Relaxed point defects in UPt3 (Pm-3m)

Each is one defect in a periodic cell, named by the atoms that it adds and removes. Nearby atoms may have rearranged, and its site needn't be the most stable one. Unless it was free, the lattice is the bulk crystal's, which may come from another functional.

One interstitial H atom (HPt6U2, net moment 5.1 μB), relaxed in r2SCAN with the lattice free:
9
Lattice="0.1167 4.242 -4.1384 0.1168 4.242 4.1384 4.1252 -4.1254 0" pbc="T T T"
Pt 2.12 0.266 -2.119
Pt 4.07 2.216 -2.119
Pt 2.102 4.353 -2.119
U 4.159 0.177 0.003
Pt 2.099 2.237 -0.035
Pt 4.225 2.351 2.019
H 1.217 3.119 2.019
U 4.159 0.177 4.035
Pt 2.099 2.237 4.074
